Relaxed structures: Hf6Ga2C

In Hf6Ga2C, every C atom was replaced by B, Si or Ge. Each began in the structure of Hf6Ga2C, and the atoms and the lattice relaxed within its symmetry.

Hf6Ga2C (P4/mmm), relaxed in PBEsol (GPAW):
{"group": "P4/mmm", "cell": {"a": 4.402, "c": 8.498}, "sites": [["C", "1a", 0, 0, 0], ["Ga", "2h", 0.5, 0.5, 0.2512], ["Hf", "2e", 0, 0.5, 0.5], ["Hf", "2f", 0, 0.5, 0], ["Hf", "2g", 0, 0, 0.263]]}

Hf6Ga2B (P4/mmm), relaxed in PBEsol (GPAW):
{"group": "P4/mmm", "cell": {"a": 4.453, "c": 8.554}, "sites": [["B", "1a", 0, 0, 0], ["Ga", "2h", 0.5, 0.5, 0.2488], ["Hf", "2e", 0, 0.5, 0.5], ["Hf", "2f", 0, 0.5, 0], ["Hf", "2g", 0, 0, 0.2663]]}

Hf6Ga2Si (P4/mmm), unstable to distortion according to a learned potential, relaxed in PBEsol (GPAW):
{"group": "P4/mmm", "cell": {"a": 4.759, "c": 8.33}, "sites": [["Ga", "2h", 0.5, 0.5, 0.2539], ["Hf", "2e", 0, 0.5, 0.5], ["Hf", "2f", 0, 0.5, 0], ["Hf", "2g", 0, 0, 0.2963], ["Si", "1a", 0, 0, 0]]}

Hf6Ga2Ge (P4/mmm), unstable to distortion according to a learned potential, relaxed in PBEsol (GPAW):
{"group": "P4/mmm", "cell": {"a": 4.835, "c": 8.248}, "sites": [["Ga", "2h", 0.5, 0.5, 0.2538], ["Ge", "1a", 0, 0, 0], ["Hf", "2e", 0, 0.5, 0.5], ["Hf", "2f", 0, 0.5, 0], ["Hf", "2g", 0, 0, 0.3047]]}
